Relaxed structures from a DFT study of these cases:
- tricarbonyl(trimethylenemethane)ruthenium adsorbed on a full inhibitor layer of 1-hexyne (bound by BuCCH → C6H9* + ½ H2; 5.6 per nm²) on bare TiN(100)
- the reaction Ru(tmm)(CO)3 → Ru(tmm)(CO)2* + CO* (Ru(tmm)(CO)3 = tricarbonyl(trimethylenemethane)ruthenium) at a full inhibitor layer of 1-hexyne (bound by BuCCH → C6H9* + ½ H2; 5.6 per nm²) on bare TiN(100)
- tricarbonyl(trimethylenemethane)ruthenium adsorbed on a full inhibitor layer of 1-hexyne (bound by BuCCH → C6H9* + ½ H2; 5.6 per nm²), less one molecule per cell, on bare TiN(100)
- the reaction Ru(tmm)(CO)3 → Ru(tmm)(CO)2* + CO* (Ru(tmm)(CO)3 = tricarbonyl(trimethylenemethane)ruthenium) at a full inhibitor layer of 1-hexyne (bound by BuCCH → C6H9* + ½ H2; 5.6 per nm²), less one molecule per cell, on bare TiN(100)

They can include metastable forms and reference structures, such as a clean host or a free molecule. Learned potentials proposed many of the starting structures, and made any amorphous part.

A slab (C61H87N80O3RuTi80), relaxed in r2SCAN+rVV10 with the first 80 atoms held:
312
Lattice="13.3585 0 0 0 13.3585 0 0 0 32.5" pbc="T T F"
N 0 0 6
N 6.679 0 6
Ti 4.676 0.668 6
Ti 11.355 0.668 6
N 2.672 1.336 6
N 9.351 1.336 6
Ti 0.668 2.004 6
Ti 7.347 2.004 6
N 5.343 2.672 6
N 12.023 2.672 6
Ti 3.34 3.34 6
Ti 10.019 3.34 6
N 1.336 4.008 6
N 8.015 4.008 6
Ti 6.011 4.676 6
Ti 12.691 4.676 6
N 4.008 5.343 6
N 10.687 5.343 6
Ti 2.004 6.011 6
Ti 8.683 6.011 6
N 0 6.679 6
N 6.679 6.679 6
Ti 4.676 7.347 6
Ti 11.355 7.347 6
N 2.672 8.015 6
N 9.351 8.015 6
Ti 0.668 8.683 6
Ti 7.347 8.683 6
N 5.343 9.351 6
N 12.023 9.351 6
Ti 3.34 10.019 6
Ti 10.019 10.019 6
N 1.336 10.687 6
N 8.015 10.687 6
Ti 6.011 11.355 6
Ti 12.691 11.355 6
N 4.008 12.023 6
N 10.687 12.023 6
Ti 2.004 12.691 6
Ti 8.683 12.691 6
Ti 0 0 8.112
Ti 6.679 0 8.112
N 4.676 0.668 8.112
N 11.355 0.668 8.112
Ti 2.672 1.336 8.112
Ti 9.351 1.336 8.112
N 0.668 2.004 8.112
N 7.347 2.004 8.112
Ti 5.343 2.672 8.112
Ti 12.023 2.672 8.112
N 3.34 3.34 8.112
N 10.019 3.34 8.112
Ti 1.336 4.008 8.112
Ti 8.015 4.008 8.112
N 6.011 4.676 8.112
N 12.691 4.676 8.112
Ti 4.008 5.343 8.112
Ti 10.687 5.343 8.112
N 2.004 6.011 8.112
N 8.683 6.011 8.112
Ti 0 6.679 8.112
Ti 6.679 6.679 8.112
N 4.676 7.347 8.112
N 11.355 7.347 8.112
Ti 2.672 8.015 8.112
Ti 9.351 8.015 8.112
N 0.668 8.683 8.112
N 7.347 8.683 8.112
Ti 5.343 9.351 8.112
Ti 12.023 9.351 8.112
N 3.34 10.019 8.112
N 10.019 10.019 8.112
Ti 1.336 10.687 8.112
Ti 8.015 10.687 8.112
N 6.011 11.355 8.112
N 12.691 11.355 8.112
Ti 4.008 12.023 8.112
Ti 10.687 12.023 8.112
N 2.004 12.691 8.112
N 8.683 12.691 8.112
N 0.003 0.001 10.244
N 6.681 0.001 10.249
Ti 4.68 0.662 10.238
Ti 11.353 0.68 10.23
N 2.672 1.341 10.246
Ti 0.656 2.005 10.227
Ti 7.343 2.002 10.233
N 12.021 2.676 10.248
Ti 3.335 3.334 10.234
Ti 10.022 3.341 10.234
N 8.015 4.006 10.245
Ti 6.012 4.68 10.23
Ti 12.691 4.678 10.238
N 4.006 5.341 10.25
Ti 8.686 6.007 10.224
Ti 11.352 7.352 10.228
N 2.672 8.018 10.218
N 9.35 8.014 10.242
Ti 0.684 8.646 10.25
Ti 7.345 8.684 10.229
N 12.027 9.352 10.241
Ti 10.013 10.017 10.221
Ti 6 11.371 10.24
Ti 12.659 11.369 10.222
N 10.68 12.028 10.245
Ti 2.029 12.716 10.236
Ti 8.689 12.693 10.234
N 9.349 1.341 10.252
N 5.342 2.673 10.253
N 1.335 4.012 10.254
N 10.688 5.345 10.253
Ti 2.015 6.03 10.256
N 0.001 6.674 10.254
N 6.675 6.682 10.251
Ti 4.647 7.347 10.253
N 5.349 9.35 10.256
Ti 3.364 9.996 10.254
N 1.337 10.687 10.256
N 8.011 10.691 10.251
N 4.007 12.02 10.25
Ti 13.356 0.014 12.24
Ti 12.011 9.356 12.239
Ti 1.329 10.688 12.246
N 4.682 0.678 12.331
N 11.351 0.666 12.317
Ti 9.349 1.345 12.259
N 0.657 2.009 12.312
N 7.342 1.995 12.306
Ti 5.344 2.677 12.259
N 3.337 3.34 12.304
N 10.028 3.345 12.317
Ti 1.332 4.011 12.261
N 6.02 4.678 12.311
N 12.679 4.66 12.323
Ti 10.686 5.347 12.26
N 2.001 5.988 12.326
N 8.674 5.999 12.299
Ti 6.674 6.682 12.257
N 4.693 7.328 12.308
N 11.362 7.353 12.298
Ti 2.676 8.009 12.334
N 0.644 8.698 12.35
N 7.374 8.684 12.298
N 3.343 10.034 12.341
N 10.012 10.009 12.304
Ti 8.023 10.694 12.255
N 6.019 11.351 12.319
N 12.692 11.363 12.318
Ti 4.011 12.024 12.311
N 1.99 12.687 12.343
N 8.686 12.7 12.317
Ti 6.692 0.015 12.53
Ti 2.672 1.335 12.485
Ti 12.02 2.683 12.543
Ti 8.015 4.027 12.493
Ti 4.001 5.339 12.515
Ti 13.345 6.7 12.501
Ti 9.344 8.025 12.487
Ti 5.36 9.361 12.48
Ti 10.7 12.041 12.498
C 2.604 1.409 14.541
C 8.049 3.782 14.533
C 9.438 7.7 14.52
C 2.724 7.948 14.505
C 5.602 9.067 14.519
C 10.651 11.836 14.544
C 11.971 2.485 14.61
C 4.121 5.121 14.563
C 13.32 6.476 14.559
H 0.12 11.169 14.577
O 3.903 11.891 14.557
C 6.722 13.218 14.582
H 13.297 9.343 14.848
C 0.283 10.309 15.216
C 3.325 11.148 15.236
C 9.614 7.053 15.549
C 5.85 8.415 15.531
C 8.093 3.142 15.58
C 4.485 4.668 15.644
C 0.089 5.915 15.644
C 10.437 11.19 15.567
O 2.733 7.897 15.651
C 6.584 12.716 15.694
C 2.429 1.475 15.752
C 11.887 2.045 15.755
Ru 2.228 10.111 16.335
H 6.623 6.692 16.392
H 9.276 9.715 16.393
H 0.989 12.563 16.386
H 10.426 5.386 16.475
H 8.719 1.464 16.628
C 0.233 10.535 16.622
H 5.002 2.984 16.728
H 0.877 4.301 16.668
C 9.807 6.255 16.74
C 6.054 7.581 16.696
C 10.101 10.366 16.707
C 8.11 2.362 16.798
C 5.048 4.076 16.841
H 6.117 4.326 16.858
C 0.263 5.185 16.884
H 10.932 9.687 16.93
H 6.982 11.096 16.918
C 6.374 12.01 16.943
H 12.406 0.495 17.033
H 7.098 1.987 16.989
H 8.839 5.838 17.044
H 5.073 7.21 17.024
H 0.078 8.437 17.032
C 0.975 11.699 17.041
H 5.334 11.661 16.98
C 11.797 1.41 17.062
H 10.771 1.052 17.22
C 2.177 1.572 17.171
H 12.647 4.797 17.204
H 1.17 1.193 17.379
C 0.407 9.387 17.434
H 2.155 2.631 17.459
H 7.755 8.584 17.547
H 11.428 7.367 17.619
H 9.154 12.046 17.621
H 1.889 6.333 17.719
H 9.643 3.456 17.839
H 3.2 13.137 17.815
H 4.168 1.236 17.918
C 10.442 6.997 17.922
C 6.758 8.265 17.869
C 3.333 9.967 17.86
C 8.618 3.127 18.022
C 0.894 5.991 18.025
C 9.708 11.169 17.955
C 3.162 0.84 18.084
H 13.227 2.663 18.09
H 8.027 4.041 18.143
H 6.209 9.169 18.142
H 1.065 11.906 18.103
H 7.697 13.21 18.146
H 3.378 4.149 18.21
C 4.423 4.47 18.183
H 0.298 6.888 18.201
H 9.841 7.878 18.167
H 11.703 11.935 18.183
C 6.695 12.786 18.226
H 6.016 0.28 18.322
C 12.23 2.257 18.268
H 4.41 5.56 18.282
H 11.568 3.122 18.366
H 0.471 9.485 18.51
H 9.021 10.568 18.56
H 7.438 6.457 18.813
C 10.886 11.588 18.825
H 11.153 5.216 18.88
O 3.894 9.91 18.862
C 10.568 6.104 19.147
C 6.866 7.354 19.083
H 9.144 1.393 19.17
H 5.215 2.763 19.216
H 1.54 4.297 19.198
H 11.576 9.558 19.171
C 8.538 2.299 19.294
C 5.195 3.852 19.342
H 6.238 4.179 19.282
C 0.977 5.227 19.336
H 7.097 10.949 19.256
H 12.818 0.551 19.435
H 7.51 1.95 19.427
H 9.576 5.734 19.426
H 5.864 7.003 19.359
H 10.596 12.445 19.439
C 2.751 1.014 19.539
C 6.612 11.906 19.468
C 12.227 1.466 19.57
H 13.329 4.923 19.642
H 1.728 0.64 19.664
C 11.362 10.467 19.737
H 5.567 11.666 19.679
H 11.209 1.131 19.789
H 2.705 2.086 19.762
H 8.487 8.45 20.019
H 12.189 7.202 20.078
H 2.631 6.364 20.15
C 11.209 6.795 20.341
C 7.507 8.042 20.28
H 12.268 10.739 20.284
H 4.695 0.683 20.435
H 10.005 3.423 20.43
C 1.619 6.065 20.432
H 3.678 12.602 20.373
C 3.668 0.324 20.534
C 8.983 3.055 20.536
H 10.59 10.221 20.472
H 8.333 12.696 20.518
H 0.445 2.552 20.594
H 1.045 6.979 20.608
H 6.887 8.873 20.626
H 8.341 3.922 20.716
C 4.645 4.198 20.717
H 10.594 7.625 20.694
C 7.267 12.529 20.693
C 12.766 2.253 20.756
H 3.6 3.896 20.819
H 6.823 0.138 20.942
H 12.187 3.164 20.924
H 4.692 5.274 20.901
H 7.645 7.355 21.118
H 11.35 6.105 21.176
H 8.944 2.421 21.425
H 1.68 5.525 21.379
H 5.214 3.701 21.506
H 3.35 0.506 21.563
H 7.168 11.884 21.568
H 12.727 1.662 21.674

A slab (C61H87N80O3RuTi80), relaxed in r2SCAN+rVV10 with the first 80 atoms held:
312
Lattice="13.3585 0 0 0 13.3585 0 0 0 32.5" pbc="T T F"
N 0 0 6
N 6.679 0 6
Ti 4.676 0.668 6
Ti 11.355 0.668 6
N 2.672 1.336 6
N 9.351 1.336 6
Ti 0.668 2.004 6
Ti 7.347 2.004 6
N 5.343 2.672 6
N 12.023 2.672 6
Ti 3.34 3.34 6
Ti 10.019 3.34 6
N 1.336 4.008 6
N 8.015 4.008 6
Ti 6.011 4.676 6
Ti 12.691 4.676 6
N 4.008 5.343 6
N 10.687 5.343 6
Ti 2.004 6.011 6
Ti 8.683 6.011 6
N 0 6.679 6
N 6.679 6.679 6
Ti 4.676 7.347 6
Ti 11.355 7.347 6
N 2.672 8.015 6
N 9.351 8.015 6
Ti 0.668 8.683 6
Ti 7.347 8.683 6
N 5.343 9.351 6
N 12.023 9.351 6
Ti 3.34 10.019 6
Ti 10.019 10.019 6
N 1.336 10.687 6
N 8.015 10.687 6
Ti 6.011 11.355 6
Ti 12.691 11.355 6
N 4.008 12.023 6
N 10.687 12.023 6
Ti 2.004 12.691 6
Ti 8.683 12.691 6
Ti 0 0 8.112
Ti 6.679 0 8.112
N 4.676 0.668 8.112
N 11.355 0.668 8.112
Ti 2.672 1.336 8.112
Ti 9.351 1.336 8.112
N 0.668 2.004 8.112
N 7.347 2.004 8.112
Ti 5.343 2.672 8.112
Ti 12.023 2.672 8.112
N 3.34 3.34 8.112
N 10.019 3.34 8.112
Ti 1.336 4.008 8.112
Ti 8.015 4.008 8.112
N 6.011 4.676 8.112
N 12.691 4.676 8.112
Ti 4.008 5.343 8.112
Ti 10.687 5.343 8.112
N 2.004 6.011 8.112
N 8.683 6.011 8.112
Ti 0 6.679 8.112
Ti 6.679 6.679 8.112
N 4.676 7.347 8.112
N 11.355 7.347 8.112
Ti 2.672 8.015 8.112
Ti 9.351 8.015 8.112
N 0.668 8.683 8.112
N 7.347 8.683 8.112
Ti 5.343 9.351 8.112
Ti 12.023 9.351 8.112
N 3.34 10.019 8.112
N 10.019 10.019 8.112
Ti 1.336 10.687 8.112
Ti 8.015 10.687 8.112
N 6.011 11.355 8.112
N 12.691 11.355 8.112
Ti 4.008 12.023 8.112
Ti 10.687 12.023 8.112
N 2.004 12.691 8.112
N 8.683 12.691 8.112
N 0.002 0 10.247
N 6.679 0.001 10.248
Ti 4.675 0.663 10.241
Ti 11.352 0.676 10.231
Ti 0.66 2.003 10.229
Ti 7.342 2.002 10.231
N 12.022 2.675 10.246
Ti 3.334 3.332 10.237
Ti 10.022 3.342 10.232
N 8.015 4.006 10.245
Ti 6.013 4.68 10.23
Ti 12.692 4.678 10.236
N 4.007 5.34 10.249
Ti 8.686 6.007 10.224
Ti 11.355 7.352 10.225
N 2.672 8.018 10.219
N 9.352 8.015 10.242
Ti 0.684 8.647 10.248
Ti 7.346 8.684 10.228
N 12.028 9.353 10.242
Ti 10.015 10.019 10.222
Ti 5.998 11.37 10.238
Ti 12.659 11.369 10.226
N 10.681 12.027 10.246
Ti 2.028 12.716 10.24
Ti 8.69 12.692 10.233
N 2.671 1.341 10.251
N 9.349 1.34 10.252
N 5.342 2.673 10.253
N 1.336 4.011 10.254
N 10.689 5.345 10.252
Ti 2.017 6.029 10.253
N 0.003 6.673 10.252
N 6.676 6.682 10.251
Ti 4.648 7.347 10.251
N 5.348 9.349 10.255
Ti 3.361 9.997 10.256
N 1.337 10.687 10.258
N 8.01 10.691 10.252
N 4.006 12.02 10.251
Ti 13.351 0.011 12.244
Ti 12.016 9.354 12.239
Ti 1.332 10.685 12.25
N 4.678 0.678 12.337
N 11.348 0.663 12.315
Ti 9.351 1.345 12.259
N 0.661 2.008 12.314
N 7.34 1.994 12.303
Ti 5.342 2.675 12.259
N 3.336 3.34 12.314
N 10.027 3.346 12.311
Ti 1.334 4.013 12.261
N 6.024 4.677 12.308
N 12.68 4.662 12.317
Ti 10.685 5.35 12.259
N 2.005 5.987 12.323
N 8.675 6 12.302
Ti 6.678 6.685 12.258
N 4.693 7.328 12.304
N 11.372 7.351 12.289
Ti 2.676 8.005 12.336
N 7.38 8.683 12.292
N 3.342 10.03 12.345
N 10.014 10.013 12.309
Ti 8.017 10.691 12.256
N 6.015 11.346 12.312
N 12.688 11.363 12.329
Ti 4.011 12.025 12.311
N 8.686 12.699 12.309
N 0.645 8.695 12.35
N 1.988 12.688 12.351
Ti 6.692 0.018 12.512
Ti 2.66 1.338 12.516
Ti 12.019 2.689 12.524
Ti 8.016 4.026 12.491
Ti 4.005 5.343 12.512
Ti 13.347 6.695 12.499
Ti 9.352 8.03 12.477
Ti 5.35 9.354 12.477
Ti 10.687 12.035 12.512
C 8.068 3.747 14.528
C 9.552 7.708 14.501
C 2.757 7.939 14.511
C 5.654 9.043 14.508
H 0.095 11.04 14.54
C 2.601 1.398 14.586
C 11.977 2.495 14.579
C 4.171 5.165 14.558
C 0.008 6.435 14.557
O 3.92 11.879 14.562
C 10.573 11.87 14.571
C 6.763 13.175 14.553
H 13.316 9.217 14.879
C 0.275 10.205 15.209
C 3.332 11.131 15.228
C 9.782 7.021 15.492
C 6.135 8.475 15.485
C 8.128 3.089 15.562
C 4.589 4.743 15.632
C 0.183 5.839 15.617
C 6.713 12.566 15.617
C 11.913 2.002 15.703
O 2.804 7.911 15.657
C 10.406 11.373 15.682
C 2.588 1.407 15.813
Ru 2.234 10.108 16.337
H 0.939 12.53 16.271
H 10.666 5.377 16.412
H 6.729 6.724 16.439
H 8.74 1.381 16.571
H 1.104 4.263 16.603
C 6.73 7.807 16.625
C 0.228 10.492 16.603
H 7.098 10.81 16.642
H 5.104 3.061 16.714
C 9.98 6.197 16.664
H 7.788 8.096 16.68
C 8.164 2.294 16.77
C 5.179 4.153 16.814
H 6.255 4.372 16.798
C 0.398 5.075 16.831
H 10.778 9.696 16.822
C 6.612 11.777 16.826
H 12.397 0.37 16.88
H 9.026 5.717 16.915
C 10.267 10.661 16.939
C 11.844 1.313 16.978
H 7.148 1.945 16.993
H 5.556 11.536 17.009
C 0.945 11.693 16.963
H 12.817 4.58 17.101
H 0.123 8.412 17.133
H 9.211 10.409 17.106
H 10.806 1.01 17.168
C 2.623 1.374 17.264
H 4.69 0.807 17.398
C 0.426 9.394 17.477
H 3.58 12.816 17.463
H 1.652 1.031 17.642
H 11.482 7.397 17.633
H 2.751 2.393 17.654
C 3.738 0.477 17.826
H 9.765 3.328 17.771
H 1.885 6.33 17.765
C 10.506 6.965 17.88
H 5.002 7.77 17.914
C 3.299 10.11 17.891
H 8.245 12.716 17.86
H 0.04 2.421 17.986
C 8.735 3.028 17.986
C 0.916 5.89 18.021
C 6.043 8.11 17.956
H 11.836 11.727 17.958
H 1.031 11.951 18.013
H 8.177 3.958 18.139
H 9.84 7.809 18.09
H 6.004 9.191 18.101
C 7.21 12.433 18.072
C 12.381 2.077 18.194
H 3.537 4.304 18.205
C 4.599 4.564 18.17
H 0.235 6.723 18.211
C 10.827 11.372 18.177
H 6.676 0.006 18.282
H 4.651 5.651 18.287
H 11.784 2.98 18.358
H 10.235 12.266 18.399
H 0.484 9.556 18.547
H 11.27 5.23 18.882
O 3.811 10.2 18.918
H 6.83 6.387 18.976
H 9.245 1.259 19.087
H 5.424 2.802 19.061
H 1.636 4.179 19.121
C 10.614 6.079 19.111
C 6.758 7.47 19.136
H 11.392 9.532 19.109
H 7.694 10.594 19.071
C 8.675 2.182 19.247
H 7.792 7.837 19.171
H 12.926 0.294 19.255
C 5.349 3.869 19.299
H 6.38 4.236 19.325
C 1.03 5.075 19.301
H 9.631 5.649 19.328
C 7.153 11.524 19.291
C 3.809 0.486 19.352
H 7.641 1.864 19.418
C 10.873 10.453 19.39
C 12.371 1.22 19.452
H 6.115 11.23 19.475
H 0.038 4.708 19.587
H 11.346 0.903 19.67
H 3.904 1.52 19.7
H 9.855 10.153 19.666
H 4.726 13.333 19.663
H 1.681 0.319 19.773
H 2.546 12.138 19.805
H 12.107 7.271 20.138
C 2.619 13.198 20.051
H 2.63 6.239 20.177
H 10.217 3.257 20.328
C 11.133 6.816 20.337
H 12.607 11.339 20.342
C 1.628 5.889 20.438
H 5.026 7.425 20.437
H 8.772 12.474 20.381
H 0.631 2.239 20.48
C 9.195 2.905 20.481
C 6.065 7.763 20.459
C 7.733 12.173 20.54
H 1.017 6.77 20.65
H 10.45 7.618 20.628
C 11.572 11.081 20.587
C 12.96 1.924 20.666
H 3.685 3.68 20.679
H 8.579 3.779 20.709
C 4.715 4.045 20.67
H 6.049 8.837 20.658
H 7.171 13.07 20.812
H 12.387 2.819 20.919
H 11.075 12.001 20.905
H 4.691 5.097 20.962
H 2.713 13.278 21.136
H 11.247 6.146 21.191
H 6.562 7.269 21.297
H 9.191 2.255 21.358
H 5.269 3.499 21.437
H 1.706 5.308 21.36
H 11.591 10.401 21.441
H 7.712 11.493 21.394
H 12.963 1.272 21.542

A slab (C54H81N80Ti80), relaxed in r2SCAN+rVV10 with the first 80 atoms held:
295
Lattice="13.3585 0 0 0 13.3585 0 0 0 27.5" pbc="T T F"
N 0 0 6
N 6.679 0 6
Ti 4.676 0.668 6
Ti 11.355 0.668 6
N 2.672 1.336 6
N 9.351 1.336 6
Ti 0.668 2.004 6
Ti 7.347 2.004 6
N 5.343 2.672 6
N 12.023 2.672 6
Ti 3.34 3.34 6
Ti 10.019 3.34 6
N 1.336 4.008 6
N 8.015 4.008 6
Ti 6.011 4.676 6
Ti 12.691 4.676 6
N 4.008 5.343 6
N 10.687 5.343 6
Ti 2.004 6.011 6
Ti 8.683 6.011 6
N 0 6.679 6
N 6.679 6.679 6
Ti 4.676 7.347 6
Ti 11.355 7.347 6
N 2.672 8.015 6
N 9.351 8.015 6
Ti 0.668 8.683 6
Ti 7.347 8.683 6
N 5.343 9.351 6
N 12.023 9.351 6
Ti 3.34 10.019 6
Ti 10.019 10.019 6
N 1.336 10.687 6
N 8.015 10.687 6
Ti 6.011 11.355 6
Ti 12.691 11.355 6
N 4.008 12.023 6
N 10.687 12.023 6
Ti 2.004 12.691 6
Ti 8.683 12.691 6
Ti 0 0 8.112
Ti 6.679 0 8.112
N 4.676 0.668 8.112
N 11.355 0.668 8.112
Ti 2.672 1.336 8.112
Ti 9.351 1.336 8.112
N 0.668 2.004 8.112
N 7.347 2.004 8.112
Ti 5.343 2.672 8.112
Ti 12.023 2.672 8.112
N 3.34 3.34 8.112
N 10.019 3.34 8.112
Ti 1.336 4.008 8.112
Ti 8.015 4.008 8.112
N 6.011 4.676 8.112
N 12.691 4.676 8.112
Ti 4.008 5.343 8.112
Ti 10.687 5.343 8.112
N 2.004 6.011 8.112
N 8.683 6.011 8.112
Ti 0 6.679 8.112
Ti 6.679 6.679 8.112
N 4.676 7.347 8.112
N 11.355 7.347 8.112
Ti 2.672 8.015 8.112
Ti 9.351 8.015 8.112
N 0.668 8.683 8.112
N 7.347 8.683 8.112
Ti 5.343 9.351 8.112
Ti 12.023 9.351 8.112
N 3.34 10.019 8.112
N 10.019 10.019 8.112
Ti 1.336 10.687 8.112
Ti 8.015 10.687 8.112
N 6.011 11.355 8.112
N 12.691 11.355 8.112
Ti 4.008 12.023 8.112
Ti 10.687 12.023 8.112
N 2.004 12.691 8.112
N 8.683 12.691 8.112
N 0 0.003 10.246
Ti 4.681 0.668 10.235
Ti 11.356 0.676 10.231
N 2.673 1.343 10.249
Ti 0.662 2.008 10.233
Ti 7.344 2.004 10.233
N 12.022 2.676 10.247
Ti 3.337 3.332 10.236
Ti 10.019 3.342 10.231
N 8.015 4.007 10.249
Ti 6.012 4.677 10.234
Ti 12.69 4.683 10.235
N 4.007 5.339 10.247
Ti 2.01 6.011 10.231
Ti 8.681 6.011 10.233
N -0.001 6.675 10.248
Ti 4.672 7.341 10.231
Ti 11.35 7.352 10.232
N 2.67 8.016 10.246
N 9.347 8.015 10.248
Ti 0.655 8.651 10.226
Ti 7.34 8.687 10.236
N 5.348 9.349 10.248
N 12.021 9.354 10.247
Ti 3.373 10.008 10.224
Ti 10.014 10.012 10.231
N 1.336 10.688 10.247
Ti 6.01 11.361 10.23
Ti 12.658 11.369 10.221
N 4.007 12.025 10.246
N 10.682 12.025 10.248
Ti 2.016 12.728 10.225
Ti 8.692 12.692 10.234
N 6.682 0 10.251
N 9.35 1.34 10.252
N 5.343 2.674 10.253
N 1.335 4.01 10.254
N 10.685 5.347 10.252
N 6.679 6.681 10.253
N 8.014 10.69 10.254
Ti 13.357 0.007 12.249
Ti 2.672 8.013 12.249
Ti 1.337 10.687 12.22
Ti 4.009 12.029 12.25
N 4.688 0.667 12.332
N 11.349 0.661 12.313
Ti 9.352 1.34 12.258
N 0.672 2.009 12.32
N 7.338 1.987 12.312
Ti 5.342 2.676 12.26
N 3.333 3.336 12.316
N 10.028 3.347 12.31
Ti 1.333 4.011 12.26
N 6.023 4.677 12.312
N 12.682 4.667 12.316
Ti 10.686 5.35 12.258
N 2.012 6.014 12.322
N 8.673 6 12.315
Ti 6.677 6.684 12.259
N 4.664 7.336 12.306
N 11.357 7.356 12.31
N 7.357 8.687 12.314
Ti 12.015 9.362 12.25
N 10.008 10.01 12.312
Ti 8.011 10.695 12.264
N 5.998 11.342 12.299
N 12.712 11.357 12.317
N 1.997 12.68 12.336
N 8.705 12.695 12.305
N 0.668 8.7 12.357
N 3.329 10.026 12.356
Ti 6.685 0.01 12.505
Ti 2.666 1.335 12.508
Ti 12.018 2.692 12.511
Ti 8.015 4.019 12.508
Ti 3.996 5.351 12.513
Ti 13.356 6.705 12.496
Ti 9.347 8.031 12.508
Ti 5.326 9.363 12.501
Ti 10.694 12.035 12.497
C 8.084 3.705 14.545
C 13.354 6.513 14.536
C 5.428 9.107 14.541
C 10.84 11.742 14.544
C 6.886 12.973 14.523
C 2.726 1.212 14.57
C 12.019 2.485 14.556
C 4.139 5.143 14.552
C 9.378 7.776 14.552
C 7.155 12.249 15.479
C 12.09 1.919 15.643
C 8.204 3.036 15.568
C 4.536 4.638 15.599
C 9.435 7.137 15.599
C 5.73 8.569 15.603
C 11.053 11.095 15.566
C 0.033 6.013 15.655
C 2.85 0.954 15.763
H 8.013 10.507 16.225
H 11.811 9.364 16.438
H 8.875 1.291 16.466
H 12.68 0.214 16.649
H 5.048 2.918 16.639
H 10.091 5.44 16.597
C 7.416 11.355 16.589
C 8.335 2.205 16.748
H 6.113 6.845 16.693
C 11.27 10.272 16.74
C 5.054 4.007 16.794
C 9.494 6.337 16.806
C 6.171 7.935 16.826
H 4.12 12.126 16.757
C 12.208 1.177 16.881
H 6.112 4.283 16.903
H 0.64 4.449 16.873
H 6.458 10.924 16.91
H 5.141 0.167 16.976
C 0.097 5.398 16.961
H 8.486 5.965 17.035
H 7.236 8.168 16.963
H 7.337 1.866 17.06
H 10.298 9.916 17.102
C 3.038 0.591 17.154
H 11.207 0.927 17.257
H 12.441 5.132 17.29
C 4.249 13.027 17.368
H 2.128 0.101 17.521
H 13.02 11.249 17.546
H 9.113 12.335 17.483
H 0.64 2.141 17.583
H 10.048 3.175 17.62
H 1.789 6.497 17.708
H 3.16 1.496 17.767
H 11.085 7.392 17.805
C 8.117 11.996 17.79
C 9.039 2.88 17.93
C 12.02 10.957 17.888
C 13.011 1.881 17.98
H 3.262 4.006 17.999
C 0.764 6.275 18.025
C 10.062 7.071 18.025
H 4.36 8.009 18.006
C 4.303 4.34 18.087
H 0.242 7.236 18.079
C 5.403 8.336 18.091
H 7.564 12.889 18.101
H 12.525 2.826 18.245
H 8.511 3.805 18.185
H 4.266 5.428 18.218
H 9.482 7.985 18.198
H 5.376 9.428 18.169
H 11.503 11.884 18.158
H 8.773 10.135 18.645
H 12.638 9.126 18.82
H 3.096 10.948 18.805
C 4.453 12.641 18.83
H 0.225 0.041 18.928
H 9.614 1.041 18.884
H 5.381 12.063 18.909
C 8.226 11.03 18.964
H 10.618 5.295 19.096
C 12.129 10.053 19.107
C 13.16 1.009 19.219
C 9.107 1.975 19.152
H 4.981 2.602 19.152
H 7.223 10.682 19.238
C 4.967 3.691 19.294
H 6.02 4 19.33
H 1.3 4.654 19.328
C 10.043 6.21 19.279
H 6.023 6.656 19.285
C 6.046 7.752 19.342
H 4.609 0.187 19.431
H 8.088 1.688 19.442
C 0.77 5.611 19.393
H 7.107 8.031 19.358
H 11.122 9.757 19.422
C 3.305 11.829 19.419
H 9.014 5.883 19.476
H 2.388 12.417 19.483
H 12.167 0.787 19.628
H 13.098 5.367 19.682
H 1.679 1.84 19.905
H 9.909 11.994 19.937
H 0.53 10.951 20.002
H 10.835 2.911 20.071
H 2.444 6.722 20.187
C 8.903 11.643 20.181
C 0.673 1.649 20.289
C 9.814 2.621 20.335
H 11.621 7.262 20.331
C 12.862 10.696 20.275
H 3.537 11.484 20.429
C 1.412 6.487 20.458
C 10.593 6.931 20.501
H 0.259 2.607 20.615
H 3.236 3.733 20.604
C 4.287 4.035 20.611
H 0.876 7.435 20.562
H 4.319 7.955 20.641
C 5.377 8.225 20.624
H 12.366 11.617 20.592
H 8.338 12.503 20.551
H 9.292 3.523 20.662
H 9.998 7.819 20.733
H 5.436 9.313 20.712
H 4.316 5.113 20.794
H 8.992 10.923 20.998
H 12.903 10.027 21.137
H 0.768 1.008 21.169
H 9.873 1.94 21.187
H 1.426 5.999 21.435
H 10.591 6.287 21.382
H 4.77 3.54 21.455
H 5.847 7.792 21.509
